Relaxed structures from a DFT study of AlCl adsorbed on bare Cu(111)

They can include metastable forms and reference structures, such as a clean host or a free molecule. Learned potentials proposed many of the starting structures, and made any amorphous part.

A slab (AlClCu64), relaxed in r2SCAN+rVV10 with the first 32 atoms held:
66
Lattice="10.07 0 0 -5.035 8.7209 0 0 0 23" pbc="T T F"
Cu 0 1.454 5
Cu 2.518 1.454 5
Cu 5.035 1.454 5
Cu 7.553 1.454 5
Cu -1.259 3.634 5
Cu 1.259 3.634 5
Cu 3.776 3.634 5
Cu 6.294 3.634 5
Cu -2.518 5.814 5
Cu 0 5.814 5
Cu 2.518 5.814 5
Cu 5.035 5.814 5
Cu -3.776 7.994 5
Cu -1.259 7.994 5
Cu 1.259 7.994 5
Cu 3.776 7.994 5
Cu 1.259 0.727 7.056
Cu 3.776 0.727 7.056
Cu 6.294 0.727 7.056
Cu 8.811 0.727 7.056
Cu 0 2.907 7.056
Cu 2.518 2.907 7.056
Cu 5.035 2.907 7.056
Cu 7.553 2.907 7.056
Cu -1.259 5.087 7.056
Cu 1.259 5.087 7.056
Cu 3.776 5.087 7.056
Cu 6.294 5.087 7.056
Cu -2.518 7.267 7.056
Cu 0 7.267 7.056
Cu 2.518 7.267 7.056
Cu 5.035 7.267 7.056
Cu 2.484 0.019 9.082
Cu 4.999 0.024 9.095
Cu 7.518 0.02 9.104
Cu 10.038 0.019 9.097
Cu 1.227 2.197 9.11
Cu 3.739 2.199 9.111
Cu 6.257 2.202 9.099
Cu 8.776 2.2 9.104
Cu -0.037 4.385 9.114
Cu 2.483 4.38 9.106
Cu 5 4.383 9.111
Cu 7.514 4.38 9.096
Cu -1.295 6.561 9.081
Cu 1.218 6.561 9.114
Cu 3.746 6.56 9.111
Cu 6.26 6.56 9.083
Cu -0.047 1.48 11.138
Cu 4.996 1.484 11.143
Cu 7.507 1.48 11.137
Cu -1.304 3.654 11.139
Cu 1.217 3.66 11.137
Cu 3.731 3.66 11.142
Cu 6.247 3.652 11.143
Cu -2.564 5.811 11.121
Cu 2.474 5.837 11.137
Cu -3.836 8.029 11.131
Cu -1.28 8.036 11.121
Cu 1.219 8.023 11.139
Cu 3.73 8.022 11.138
Cu 2.475 1.469 11.164
Cu -0.056 5.846 11.172
Cu 5 5.843 11.164
Al -2.535 7.278 13.007
Cl -2.529 7.275 15.089

A slab (AlClCu64), relaxed in r2SCAN+rVV10 with the first 32 atoms held:
66
Lattice="10.07 0 0 -5.035 8.7209 0 0 0 23" pbc="T T F"
Cu 0 1.454 5
Cu 2.518 1.454 5
Cu 5.035 1.454 5
Cu 7.553 1.454 5
Cu -1.259 3.634 5
Cu 1.259 3.634 5
Cu 3.776 3.634 5
Cu 6.294 3.634 5
Cu -2.518 5.814 5
Cu 0 5.814 5
Cu 2.518 5.814 5
Cu 5.035 5.814 5
Cu -3.776 7.994 5
Cu -1.259 7.994 5
Cu 1.259 7.994 5
Cu 3.776 7.994 5
Cu 1.259 0.727 7.056
Cu 3.776 0.727 7.056
Cu 6.294 0.727 7.056
Cu 8.811 0.727 7.056
Cu 0 2.907 7.056
Cu 2.518 2.907 7.056
Cu 5.035 2.907 7.056
Cu 7.553 2.907 7.056
Cu -1.259 5.087 7.056
Cu 1.259 5.087 7.056
Cu 3.776 5.087 7.056
Cu 6.294 5.087 7.056
Cu -2.518 7.267 7.056
Cu 0 7.267 7.056
Cu 2.518 7.267 7.056
Cu 5.035 7.267 7.056
Cu 2.486 0.016 9.11
Cu 4.998 0.019 9.11
Cu 7.515 0.021 9.099
Cu 10.035 0.02 9.104
Cu 1.221 2.205 9.114
Cu 3.742 2.2 9.106
Cu 6.259 2.203 9.111
Cu 8.773 2.2 9.096
Cu -0.037 4.382 9.081
Cu 2.477 4.38 9.114
Cu 5.005 4.38 9.111
Cu 7.519 4.38 9.082
Cu -1.293 6.56 9.082
Cu 1.222 6.564 9.096
Cu 3.741 6.561 9.104
Cu 6.261 6.559 9.097
Cu -0.045 1.474 11.14
Cu 2.475 1.48 11.137
Cu 4.99 1.48 11.142
Cu 7.506 1.472 11.143
Cu -1.305 3.631 11.122
Cu 3.733 3.657 11.137
Cu -2.578 5.85 11.129
Cu 2.477 5.843 11.14
Cu 4.988 5.842 11.138
Cu -0.022 5.855 11.122
Cu -3.824 8.021 11.138
Cu 1.219 8.025 11.143
Cu 3.73 8.02 11.137
Cu 1.203 3.666 11.171
Cu 6.26 3.663 11.164
Cu -1.301 8.01 11.164
Al -1.283 5.097 13.008
Cl -1.284 5.105 15.09

A slab (AlClCu64), relaxed in r2SCAN+rVV10 with the first 32 atoms held:
66
Lattice="10.07 0 0 -5.035 8.7209 0 0 0 23" pbc="T T F"
Cu 0 1.454 5
Cu 2.518 1.454 5
Cu 5.035 1.454 5
Cu 7.553 1.454 5
Cu -1.259 3.634 5
Cu 1.259 3.634 5
Cu 3.776 3.634 5
Cu 6.294 3.634 5
Cu -2.518 5.814 5
Cu 0 5.814 5
Cu 2.518 5.814 5
Cu 5.035 5.814 5
Cu -3.776 7.994 5
Cu -1.259 7.994 5
Cu 1.259 7.994 5
Cu 3.776 7.994 5
Cu 1.259 0.727 7.056
Cu 3.776 0.727 7.056
Cu 6.294 0.727 7.056
Cu 8.811 0.727 7.056
Cu 0 2.907 7.056
Cu 2.518 2.907 7.056
Cu 5.035 2.907 7.056
Cu 7.553 2.907 7.056
Cu -1.259 5.087 7.056
Cu 1.259 5.087 7.056
Cu 3.776 5.087 7.056
Cu 6.294 5.087 7.056
Cu -2.518 7.267 7.056
Cu 0 7.267 7.056
Cu 2.518 7.267 7.056
Cu 5.035 7.267 7.056
Cu 2.481 0.02 9.106
Cu 5.001 0.018 9.105
Cu 7.518 0.02 9.103
Cu 10.033 0.023 9.109
Cu 1.217 2.202 9.102
Cu 3.739 2.201 9.105
Cu 6.261 2.2 9.105
Cu 8.778 2.2 9.099
Cu -0.034 4.38 9.057
Cu 2.478 4.385 9.102
Cu 5 4.382 9.106
Cu 7.521 4.383 9.098
Cu -1.294 6.557 9.098
Cu 1.225 6.559 9.099
Cu 3.738 6.561 9.11
Cu 6.263 6.558 9.112
Cu 2.475 1.476 11.139
Cu 4.991 1.478 11.139
Cu 7.504 1.472 11.143
Cu -1.327 3.641 11.121
Cu 1.232 3.649 11.131
Cu 3.735 3.659 11.139
Cu 6.245 3.658 11.139
Cu 4.991 5.841 11.137
Cu -0.04 5.869 11.123
Cu -3.822 8.019 11.137
Cu -1.304 8.024 11.139
Cu 1.218 8.026 11.143
Cu 3.731 8.02 11.142
Cu -0.047 1.487 11.163
Cu -2.549 5.832 11.169
Cu 2.465 5.837 11.163
Al -0.075 4.401 13.005
Cl -0.07 4.392 15.087

A slab (AlClCu64), relaxed in rev-vdW-DF2 with the first 32 atoms held:
66
Lattice="10.204 0 0 -5.102 8.8369 0 0 0 23.3059" pbc="T T F"
Cu 0 1.473 5.066
Cu 2.551 1.473 5.066
Cu 5.102 1.473 5.066
Cu 7.653 1.473 5.066
Cu -1.276 3.682 5.066
Cu 1.276 3.682 5.066
Cu 3.826 3.682 5.066
Cu 6.378 3.682 5.066
Cu -2.551 5.891 5.066
Cu 0 5.891 5.066
Cu 2.551 5.891 5.066
Cu 5.102 5.891 5.066
Cu -3.826 8.1 5.066
Cu -1.276 8.1 5.066
Cu 1.276 8.1 5.066
Cu 3.826 8.1 5.066
Cu 1.276 0.737 7.15
Cu 3.826 0.737 7.15
Cu 6.378 0.737 7.15
Cu 8.928 0.737 7.15
Cu 0 2.946 7.15
Cu 2.551 2.946 7.15
Cu 5.102 2.946 7.15
Cu 7.653 2.946 7.15
Cu -1.276 5.155 7.15
Cu 1.276 5.155 7.15
Cu 3.826 5.155 7.15
Cu 6.378 5.155 7.15
Cu -2.551 7.364 7.15
Cu 0 7.364 7.15
Cu 2.552 7.364 7.15
Cu 5.102 7.364 7.15
Cu 2.519 0.018 9.203
Cu 5.067 0.022 9.215
Cu 7.62 0.019 9.222
Cu 10.174 0.017 9.216
Cu 1.245 2.225 9.228
Cu 3.792 2.228 9.229
Cu 6.342 2.23 9.217
Cu 8.895 2.228 9.222
Cu -0.036 4.442 9.231
Cu 2.518 4.437 9.225
Cu 5.069 4.439 9.228
Cu 7.616 4.438 9.216
Cu -1.31 6.648 9.201
Cu 1.237 6.647 9.231
Cu 3.798 6.646 9.228
Cu 6.346 6.646 9.203
Cu -0.044 1.498 11.286
Cu 2.512 1.488 11.308
Cu 5.067 1.503 11.291
Cu 7.611 1.497 11.286
Cu -1.316 3.7 11.288
Cu 1.237 3.706 11.286
Cu 3.785 3.706 11.292
Cu 6.334 3.697 11.291
Cu -2.594 5.884 11.272
Cu -0.051 5.92 11.315
Cu 2.511 5.913 11.286
Cu 5.069 5.917 11.308
Cu -3.887 8.135 11.28
Cu -1.29 8.142 11.272
Cu 1.24 8.127 11.287
Cu 3.782 8.126 11.286
Al -2.568 7.374 13.168
Cl -2.577 7.38 15.267

A slab (AlClCu64), relaxed in vdW-DF2 with the first 32 atoms held:
66
Lattice="10.6168 0 0 -5.3084 9.1944 0 0 0 24.2489" pbc="T T F"
Cu 0 1.533 5.271
Cu 2.655 1.533 5.271
Cu 5.308 1.533 5.271
Cu 7.963 1.533 5.271
Cu -1.327 3.831 5.271
Cu 1.327 3.831 5.271
Cu 3.981 3.831 5.271
Cu 6.636 3.831 5.271
Cu -2.655 6.13 5.271
Cu 0 6.13 5.271
Cu 2.655 6.13 5.271
Cu 5.308 6.13 5.271
Cu -3.981 8.428 5.271
Cu -1.327 8.428 5.271
Cu 1.327 8.428 5.271
Cu 3.981 8.428 5.271
Cu 1.327 0.766 7.439
Cu 3.981 0.766 7.439
Cu 6.636 0.766 7.439
Cu 9.289 0.766 7.439
Cu 0 3.065 7.439
Cu 2.655 3.065 7.439
Cu 5.308 3.065 7.439
Cu 7.963 3.065 7.439
Cu -1.327 5.363 7.439
Cu 1.327 5.363 7.439
Cu 3.981 5.363 7.439
Cu 6.636 5.363 7.439
Cu -2.655 7.662 7.439
Cu 0 7.662 7.439
Cu 2.655 7.662 7.439
Cu 5.308 7.662 7.439
Cu 2.631 0.01 9.579
Cu 5.275 0.016 9.589
Cu 7.936 0.016 9.588
Cu 10.602 0.009 9.59
Cu 1.304 2.311 9.594
Cu 3.956 2.315 9.597
Cu 6.608 2.315 9.582
Cu 9.262 2.314 9.588
Cu -0.029 4.616 9.597
Cu 2.63 4.611 9.594
Cu 5.282 4.611 9.597
Cu 7.932 4.618 9.59
Cu -1.358 6.913 9.575
Cu 1.296 6.912 9.597
Cu 3.959 6.91 9.594
Cu 6.615 6.911 9.579
Cu 7.934 1.549 11.748
Cu -0.034 1.554 11.743
Cu -1.351 3.835 11.747
Cu 1.302 3.848 11.747
Cu 2.627 6.143 11.748
Cu 1.311 8.447 11.747
Cu 3.945 8.446 11.743
Cu 2.628 1.552 11.756
Cu 5.291 1.56 11.752
Cu 3.951 3.848 11.757
Cu 6.603 3.833 11.752
Cu -2.685 6.092 11.753
Cu -0.028 6.146 11.763
Cu 5.278 6.142 11.756
Cu -4.045 8.465 11.769
Cu -1.31 8.473 11.753
Al -2.651 7.661 13.646
Cl -2.632 7.649 15.767

A slab (AlClCu64), relaxed in RPBE with the first 32 atoms held:
66
Lattice="10.3882 0 0 -5.1941 8.9965 0 0 0 23.7268" pbc="T T F"
Cu 0 1.5 5.158
Cu 2.598 1.5 5.158
Cu 5.194 1.5 5.158
Cu 7.792 1.5 5.158
Cu -1.299 3.749 5.158
Cu 1.299 3.749 5.158
Cu 3.895 3.749 5.158
Cu 6.493 3.749 5.158
Cu -2.598 5.998 5.158
Cu 0 5.998 5.158
Cu 2.598 5.998 5.158
Cu 5.194 5.998 5.158
Cu -3.895 8.247 5.158
Cu -1.299 8.247 5.158
Cu 1.299 8.247 5.158
Cu 3.895 8.247 5.158
Cu 1.299 0.75 7.279
Cu 3.895 0.75 7.279
Cu 6.493 0.75 7.279
Cu 9.089 0.75 7.279
Cu 0 2.999 7.279
Cu 2.598 2.999 7.279
Cu 5.194 2.999 7.279
Cu 7.792 2.999 7.279
Cu -1.299 5.248 7.279
Cu 1.299 5.248 7.279
Cu 3.895 5.248 7.279
Cu 6.493 5.248 7.279
Cu -2.598 7.497 7.279
Cu 0 7.497 7.279
Cu 2.598 7.497 7.279
Cu 5.194 7.497 7.279
Cu 2.564 0.017 9.367
Cu 5.155 0.022 9.38
Cu 7.756 0.02 9.385
Cu 10.359 0.017 9.382
Cu 1.267 2.265 9.392
Cu 3.859 2.268 9.392
Cu 6.456 2.27 9.379
Cu 9.055 2.269 9.385
Cu -0.038 4.524 9.395
Cu 2.563 4.518 9.388
Cu 5.159 4.52 9.392
Cu 7.752 4.521 9.381
Cu -1.336 6.769 9.365
Cu 1.258 6.767 9.395
Cu 3.866 6.766 9.392
Cu 6.461 6.767 9.367
Cu -0.046 1.526 11.48
Cu 2.556 1.515 11.507
Cu 5.157 1.531 11.485
Cu 7.747 1.525 11.48
Cu -1.342 3.767 11.482
Cu 1.258 3.774 11.48
Cu 3.851 3.774 11.487
Cu 6.447 3.765 11.485
Cu -2.644 5.993 11.476
Cu -0.055 6.029 11.515
Cu 2.555 6.02 11.48
Cu 5.16 6.025 11.507
Cu -3.955 8.281 11.486
Cu -1.317 8.29 11.476
Cu 1.26 8.275 11.482
Cu 3.85 8.274 11.48
Al -2.611 7.506 13.392
Cl -2.618 7.511 15.51

A slab (Cu64), relaxed in rev-vdW-DF2 with the first 32 atoms held:
64
Lattice="10.204 0 0 -5.102 8.8369 0 0 0 23.3059" pbc="T T F"
Cu 0 1.473 5.066
Cu 2.551 1.473 5.066
Cu 5.102 1.473 5.066
Cu 7.653 1.473 5.066
Cu -1.276 3.682 5.066
Cu 1.276 3.682 5.066
Cu 3.826 3.682 5.066
Cu 6.378 3.682 5.066
Cu -2.551 5.891 5.066
Cu 0 5.891 5.066
Cu 2.551 5.891 5.066
Cu 5.102 5.891 5.066
Cu -3.826 8.1 5.066
Cu -1.276 8.1 5.066
Cu 1.276 8.1 5.066
Cu 3.826 8.1 5.066
Cu 1.276 0.737 7.15
Cu 3.826 0.737 7.15
Cu 6.378 0.737 7.15
Cu 8.928 0.737 7.15
Cu 0 2.946 7.15
Cu 2.551 2.946 7.15
Cu 5.102 2.946 7.15
Cu 7.653 2.946 7.15
Cu -1.276 5.155 7.15
Cu 1.276 5.155 7.15
Cu 3.826 5.155 7.15
Cu 6.378 5.155 7.15
Cu -2.551 7.364 7.15
Cu 0 7.364 7.15
Cu 2.552 7.364 7.15
Cu 5.102 7.364 7.15
Cu 2.522 0.017 9.216
Cu 5.072 0.017 9.216
Cu 7.623 0.017 9.216
Cu 10.175 0.017 9.216
Cu 1.246 2.226 9.216
Cu 3.797 2.226 9.216
Cu 6.348 2.226 9.216
Cu 8.899 2.226 9.216
Cu -0.03 4.435 9.216
Cu 2.522 4.435 9.216
Cu 5.073 4.435 9.216
Cu 7.623 4.435 9.216
Cu -1.305 6.644 9.216
Cu 1.246 6.644 9.216
Cu 3.797 6.644 9.216
Cu 6.348 6.644 9.216
Cu -0.034 1.492 11.276
Cu 2.517 1.492 11.276
Cu 5.068 1.492 11.276
Cu 7.619 1.492 11.276
Cu -1.309 3.701 11.276
Cu 1.242 3.701 11.276
Cu 3.793 3.701 11.276
Cu 6.344 3.701 11.276
Cu -2.585 5.91 11.276
Cu -0.034 5.91 11.276
Cu 2.517 5.91 11.276
Cu 5.068 5.91 11.276
Cu -3.86 8.119 11.276
Cu -1.309 8.119 11.276
Cu 1.242 8.119 11.276
Cu 3.793 8.119 11.276

A slab (Cu64), relaxed in vdW-DF2 with the first 32 atoms held:
64
Lattice="10.6168 0 0 -5.3084 9.1944 0 0 0 24.2489" pbc="T T F"
Cu 0 1.533 5.271
Cu 2.655 1.533 5.271
Cu 5.308 1.533 5.271
Cu 7.963 1.533 5.271
Cu -1.327 3.831 5.271
Cu 1.327 3.831 5.271
Cu 3.981 3.831 5.271
Cu 6.636 3.831 5.271
Cu -2.655 6.13 5.271
Cu 0 6.13 5.271
Cu 2.655 6.13 5.271
Cu 5.308 6.13 5.271
Cu -3.981 8.428 5.271
Cu -1.327 8.428 5.271
Cu 1.327 8.428 5.271
Cu 3.981 8.428 5.271
Cu 1.327 0.766 7.439
Cu 3.981 0.766 7.439
Cu 6.636 0.766 7.439
Cu 9.289 0.766 7.439
Cu 0 3.065 7.439
Cu 2.655 3.065 7.439
Cu 5.308 3.065 7.439
Cu 7.963 3.065 7.439
Cu -1.327 5.363 7.439
Cu 1.327 5.363 7.439
Cu 3.981 5.363 7.439
Cu 6.636 5.363 7.439
Cu -2.655 7.662 7.439
Cu 0 7.662 7.439
Cu 2.655 7.662 7.439
Cu 5.308 7.662 7.439
Cu 2.629 0.014 9.587
Cu 5.284 0.015 9.587
Cu 7.937 0.015 9.587
Cu 10.592 0.014 9.587
Cu 1.302 2.313 9.587
Cu 3.956 2.313 9.587
Cu 6.61 2.314 9.588
Cu 9.264 2.314 9.587
Cu -0.025 4.611 9.588
Cu 2.629 4.611 9.588
Cu 5.284 4.612 9.588
Cu 7.937 4.611 9.588
Cu -1.352 6.909 9.587
Cu 1.303 6.91 9.587
Cu 3.956 6.91 9.587
Cu 6.611 6.909 9.587
Cu -0.026 1.546 11.739
Cu 2.629 1.547 11.739
Cu 5.282 1.547 11.741
Cu 7.936 1.547 11.74
Cu -1.352 3.845 11.741
Cu 1.301 3.845 11.741
Cu 3.956 3.846 11.74
Cu 6.61 3.846 11.741
Cu -2.679 6.144 11.739
Cu -0.025 6.144 11.74
Cu 2.629 6.144 11.739
Cu 5.283 6.145 11.74
Cu -4.006 8.442 11.739
Cu -1.351 8.442 11.739
Cu 1.302 8.442 11.739
Cu 3.956 8.442 11.739

A slab (Cu64), relaxed in RPBE with the first 32 atoms held:
64
Lattice="10.3882 0 0 -5.1941 8.9965 0 0 0 23.7268" pbc="T T F"
Cu 0 1.5 5.158
Cu 2.598 1.5 5.158
Cu 5.194 1.5 5.158
Cu 7.792 1.5 5.158
Cu -1.299 3.749 5.158
Cu 1.299 3.749 5.158
Cu 3.895 3.749 5.158
Cu 6.493 3.749 5.158
Cu -2.598 5.998 5.158
Cu 0 5.998 5.158
Cu 2.598 5.998 5.158
Cu 5.194 5.998 5.158
Cu -3.895 8.247 5.158
Cu -1.299 8.247 5.158
Cu 1.299 8.247 5.158
Cu 3.895 8.247 5.158
Cu 1.299 0.75 7.279
Cu 3.895 0.75 7.279
Cu 6.493 0.75 7.279
Cu 9.089 0.75 7.279
Cu 0 2.999 7.279
Cu 2.598 2.999 7.279
Cu 5.194 2.999 7.279
Cu 7.792 2.999 7.279
Cu -1.299 5.248 7.279
Cu 1.299 5.248 7.279
Cu 3.895 5.248 7.279
Cu 6.493 5.248 7.279
Cu -2.598 7.497 7.279
Cu 0 7.497 7.279
Cu 2.598 7.497 7.279
Cu 5.194 7.497 7.279
Cu 2.56 0.022 9.385
Cu 5.157 0.023 9.385
Cu 7.754 0.023 9.385
Cu 10.351 0.022 9.385
Cu 1.261 2.271 9.385
Cu 3.858 2.271 9.385
Cu 6.455 2.272 9.386
Cu 9.051 2.272 9.385
Cu -0.037 4.52 9.386
Cu 2.56 4.52 9.386
Cu 5.157 4.521 9.386
Cu 7.754 4.52 9.386
Cu -1.336 6.769 9.385
Cu 1.262 6.77 9.385
Cu 3.858 6.77 9.385
Cu 6.456 6.769 9.385
Cu -0.047 1.527 11.479
Cu 2.55 1.528 11.479
Cu 5.147 1.528 11.481
Cu 7.743 1.528 11.48
Cu -1.345 3.776 11.481
Cu 1.251 3.776 11.481
Cu 3.849 3.777 11.48
Cu 6.446 3.777 11.481
Cu -2.643 6.026 11.479
Cu -0.046 6.026 11.48
Cu 2.55 6.026 11.479
Cu 5.148 6.027 11.48
Cu -3.942 8.274 11.479
Cu -1.344 8.274 11.479
Cu 1.253 8.274 11.479
Cu 3.849 8.274 11.479

The free adsorbate (AlCl), relaxed in rev-vdW-DF2:
2
AlCl
Al 0.406 -0.626 -0.782
Cl -0.406 0.626 0.781

The free adsorbate (AlCl), relaxed in vdW-DF2:
2
AlCl
Al 0.411 -0.633 -0.791
Cl -0.411 0.633 0.791

The free adsorbate (AlCl), relaxed in RPBE:
2
AlCl
Al 0.408 -0.629 -0.785
Cl -0.408 0.629 0.785
